Relaxed structures from a DFT study of the reaction C2H2N3* + H* → triazole at a full inhibitor layer of 1,2,4-triazole (bound by triazole + NH2* → C2H2N3* + NH3; 3.4 per nm²) on amorphous Si3N4 with 4.3 NH2 and 4.3 NH per nm²

They can include metastable forms and reference structures, such as a clean host or a free molecule. Learned potentials proposed many of the starting structures, and made any amorphous part.

A slab (C6H25N51Si31), relaxed in r2SCAN+rVV10 with the first 39 atoms held:
113
Lattice="10.7284 0 0 0.5929 10.8538 0 0 0 27.5" pbc="T T F"
H 2.188 4.547 6
H 5.754 2.33 6.18
H 10.494 4.261 6.169
H 3.997 7.335 6.398
H 6.981 8.052 6.417
H 3.483 2.948 6.589
H 6.258 10.457 6.727
H 5.228 4.859 6.786
Si 1.007 4.577 6.898
H 1.956 8.568 7.009
H 10.335 1.802 7.178
N 3.734 6.919 7.282
Si 5.192 1.868 7.478
N 3.711 2.662 7.536
N 8.811 6.255 7.483
H 2.967 10.382 7.474
N 5.474 0.144 7.553
H 8.732 0.884 7.605
H 11.187 8.916 7.608
N 0.959 6.191 7.706
Si 7.428 7.49 7.714
N 8.138 0.096 7.828
Si 4.791 5.75 7.882
Si 2.231 7.385 7.867
N 10.335 8.554 8.019
N 1.193 3.546 8.275
Si 10.277 6.88 8.401
N 3.258 10.443 8.433
Si 10.619 2.415 8.501
N 6.178 6.616 8.522
Si 6.697 0.455 8.707
N 6.376 2.136 8.839
Si 2.889 3.427 8.774
Si 9.291 9.658 8.783
Si 8.696 4.95 8.914
N 7.897 8.588 8.904
N 9.094 3.269 8.985
N 3.942 4.813 9.137
N 2.371 7.853 9.543
Si 2.265 0.803 9.619
N 0.54 1.143 9.572
Si 3.466 9.264 9.639
Si 7.498 3.025 9.836
N 9.794 5.959 9.798
N 7.263 4.73 9.875
N 3.08 2.271 10.007
N 4.968 8.651 10.046
Si 6.618 8.929 10.005
Si 6.4 6.169 10.197
N 7.095 10.529 10.341
N 9.644 10.528 10.319
Si 3.928 5.079 10.833
N 3.423 10.565 10.807
Si 10.528 0.272 10.914
N 7.036 7.579 11.02
Si 1.953 7.056 11.102
N 5.004 6.291 11.227
N 2.298 5.331 11.255
N 7.769 2.443 11.451
Si 9.998 5.735 11.498
Si 8.415 10.37 11.502
Si 3.665 2.455 11.638
N 4.655 3.793 11.64
Si 4.668 7.929 11.638
N 0.969 9.684 11.618
N 11.097 7.063 11.738
N 10.538 4.101 11.809
N 3.018 7.991 12.143
N 4.754 1.249 12.2
Si 8.177 7.419 12.17
N 10.488 1.345 12.303
Si 9.454 2.775 12.348
Si 1.445 4.238 12.336
Si 4.388 10.688 12.253
Si 10.661 8.573 12.449
N 8.953 8.885 12.369
Si 6.456 1.757 12.498
N 2.221 2.696 12.593
H 5.013 4.132 12.55
N 8.722 5.969 12.581
N 5.283 9.232 12.653
N 7.376 0.386 12.913
Si 2.139 9.358 12.86
Si 1.302 1.379 13.234
N 2.967 10.814 13.315
H 5.267 9.067 13.657
H 7.787 10.625 13.693
N 1.531 5.071 13.901
N 0.86 8.815 13.89
N 6.258 2.706 14
N 9.128 3.177 13.957
N 6.048 4.054 14.04
H 8.632 4.053 14.074
N 2.791 5.357 14.358
H 8.831 2.493 14.635
H 10.301 5.434 14.654
H 0.942 8.159 14.659
C 0.636 5.537 14.794
N 0.8 1.636 14.899
H 10.054 0.116 15.196
C 6.302 2.259 15.279
C 5.981 4.315 15.332
H 6.468 1.225 15.54
C 2.553 5.977 15.496
C 10.583 0.965 15.605
N 1.316 2.621 15.695
H 5.807 5.314 15.698
N 1.238 6.129 15.809
N 6.14 3.242 16.14
H 3.35 6.334 16.13
N 10.444 1.471 16.81
C 0.63 2.48 16.812
H 0.794 3.13 17.657
